Relaxed surfaces of Tb2PbN (P63/mmc)

Miller indices refer to the conventional cell with roughly a = 3.6 Å, c = 15.7 Å. A slab's termination, or an adsorbate's site, needn't be the most stable one. Unless it was free, the lattice is the bulk crystal's, which may come from another functional.

A (10-10) slab (8 N, 8 Pb and 16 Tb atoms), relaxed in r2SCAN:
32
Lattice="3.5669 0 0 0 15.5792 0 0 0 28.7658" pbc="T T F"
Pb 1.783 3.895 7.825
Tb 0 1.329 8.82
Tb 0 6.46 8.82
N 1.783 0.17 9.835
N 1.783 7.62 9.835
Pb 0 3.895 10.796
Tb 0 9.028 10.814
Tb 0 14.341 10.814
Pb 1.783 11.684 11.567
Tb 1.783 1.378 11.885
Tb 1.783 6.411 11.885
N 0 0.019 12.834
N 0 7.77 12.834
Tb 1.783 9.091 13.827
Tb 1.783 14.278 13.827
Pb 1.783 3.895 14.032
Pb 0 11.684 14.733
Tb 0 1.302 14.939
Tb 0 6.488 14.939
N 1.783 7.809 15.932
N 1.783 15.56 15.932
Tb 0 9.168 16.88
Tb 0 14.201 16.88
Pb 0 3.895 17.199
Tb 1.783 1.238 17.952
Tb 1.783 6.552 17.952
Pb 1.783 11.684 17.969
N 0 7.959 18.931
N 0 15.409 18.931
Tb 1.783 9.119 19.945
Tb 1.783 14.25 19.945
Pb 0 11.684 20.941

A (10-11) slab (8 N, 8 Pb and 16 Tb atoms), relaxed in r2SCAN with the first 13 atoms held:
32
Lattice="3.5669 0 0 1.7835 15.8825 0 0 0 28.5117" pbc="T T F"
N 1.783 14.681 11.983
Tb 1.783 5.358 12.234
Tb 3.567 13.2 12.739
Pb 1.783 10.46 13.245
N 3.567 6.439 13.498
Pb 1.783 2.419 13.75
Tb 1.783 15.561 14.257
Tb 1.783 7.52 14.762
N 3.567 14.08 15.013
Tb 3.567 4.758 15.264
Tb 1.783 12.599 15.769
Pb 3.567 9.859 16.275
N 1.783 5.838 16.528
Pb 1.783 3.578 7.788
Tb 3.567 0.854 8.286
N 3.567 15.398 9.05
Tb 3.567 5.957 9.221
Tb 1.783 13.829 9.776
Pb 3.567 10.991 10.218
N 1.783 6.847 10.475
Pb 3.567 3.045 10.687
Tb 1.783 0.326 11.284
Tb 3.567 8.127 11.635
Pb 3.567 1.772 16.98
Tb 3.567 14.923 17.275
Tb 3.567 6.995 17.758
N 1.783 13.322 18.006
Tb 1.783 4.207 18.248
Tb 3.567 11.976 18.745
Pb 1.783 9.302 19.509
N 3.567 5.396 19.554
Tb 1.783 6.323 20.637

A (20-21) slab (14 N, 14 Pb and 28 Tb atoms), relaxed in r2SCAN with the first 25 atoms held:
56
Lattice="3.5669 0 0 1.7835 31.3112 0 0 0 28.1889" pbc="T T F"
Tb 1.783 16.295 11.79
N 3.567 7.142 11.917
Tb 3.567 29.3 12.045
Tb 1.783 21.447 12.301
Pb 1.783 3.165 12.558
N 3.567 14.894 12.686
Pb 1.783 26.623 12.814
Tb 1.783 8.34 13.071
Tb 3.567 0.487 13.327
N 3.567 22.645 13.454
Tb 1.783 13.493 13.582
Tb 3.567 5.639 13.838
Pb 1.783 18.668 14.095
N 3.567 30.397 14.223
Pb 3.567 10.815 14.351
Tb 1.783 23.843 14.608
Tb 3.567 15.99 14.864
N 1.783 6.837 14.991
Tb 1.783 28.996 15.119
Tb 3.567 21.143 15.375
Pb 3.567 2.86 15.632
N 1.783 14.589 15.76
Pb 3.567 26.318 15.888
Tb 3.567 8.035 16.145
Tb 1.783 0.182 16.401
Tb 3.567 6.237 7.884
Pb 1.783 19.279 8.068
Tb 3.567 16.552 8.761
N 1.783 7.275 8.862
Pb 3.567 3.376 9.344
Tb 3.567 21.806 9.29
N 1.783 15.305 9.648
Tb 3.567 8.594 10.045
Tb 1.783 0.773 10.315
N 1.783 22.87 10.4
Tb 3.567 13.806 10.54
Tb 1.783 5.878 10.811
Pb 3.567 18.985 10.937
Pb 1.783 11.124 11.102
N 1.783 30.814 11.175
Tb 3.567 24.15 11.55
N 1.783 22.523 16.481
Tb 3.567 13.139 16.596
Tb 1.783 5.34 16.873
Pb 3.567 18.455 17.125
N 1.783 30.008 17.268
Pb 1.783 10.486 17.441
Tb 3.567 23.504 17.634
Tb 1.783 15.651 17.863
N 3.567 6.616 18.03
Tb 3.567 28.722 18.123
N 3.567 14.161 18.741
Pb 1.783 26.031 18.814
Tb 1.783 7.688 19.146
Tb 1.783 12.898 19.626
Pb 3.567 10.203 20.354

A (10-12) slab (8 N, 8 Pb and 16 Tb atoms), relaxed in r2SCAN:
32
Lattice="3.5669 0 0 0 16.7595 0 0 0 26.8716" pbc="T T F"
Tb 0 5.111 7.774
Pb 0 2.061 8.401
Tb 1.783 16.113 8.801
N 1.783 5.776 9.026
N 0 14.66 9.309
Pb 0 10.022 9.516
Tb 1.783 12.967 9.694
Tb 0 6.855 10.412
Tb 1.783 3.98 10.577
Pb 1.783 0.96 11.598
Tb 0 14.997 11.657
N 0 4.923 11.976
N 1.783 13.377 12.017
Pb 1.783 8.998 12.244
Tb 0 11.782 12.427
Tb 1.783 5.831 13.325
Tb 0 2.958 13.547
Tb 1.783 13.766 14.444
Pb 0 16.55 14.627
N 1.783 3.865 14.896
N 0 12.171 14.854
Tb 1.783 10.551 15.215
Pb 0 7.828 15.273
Tb 0 4.808 16.295
Tb 1.783 1.933 16.46
Tb 0 12.581 17.177
Pb 1.783 15.526 17.355
N 1.783 10.888 17.562
N 0 3.013 17.845
Tb 0 9.435 18.07
Pb 1.783 6.727 18.47
Tb 1.783 3.677 19.098
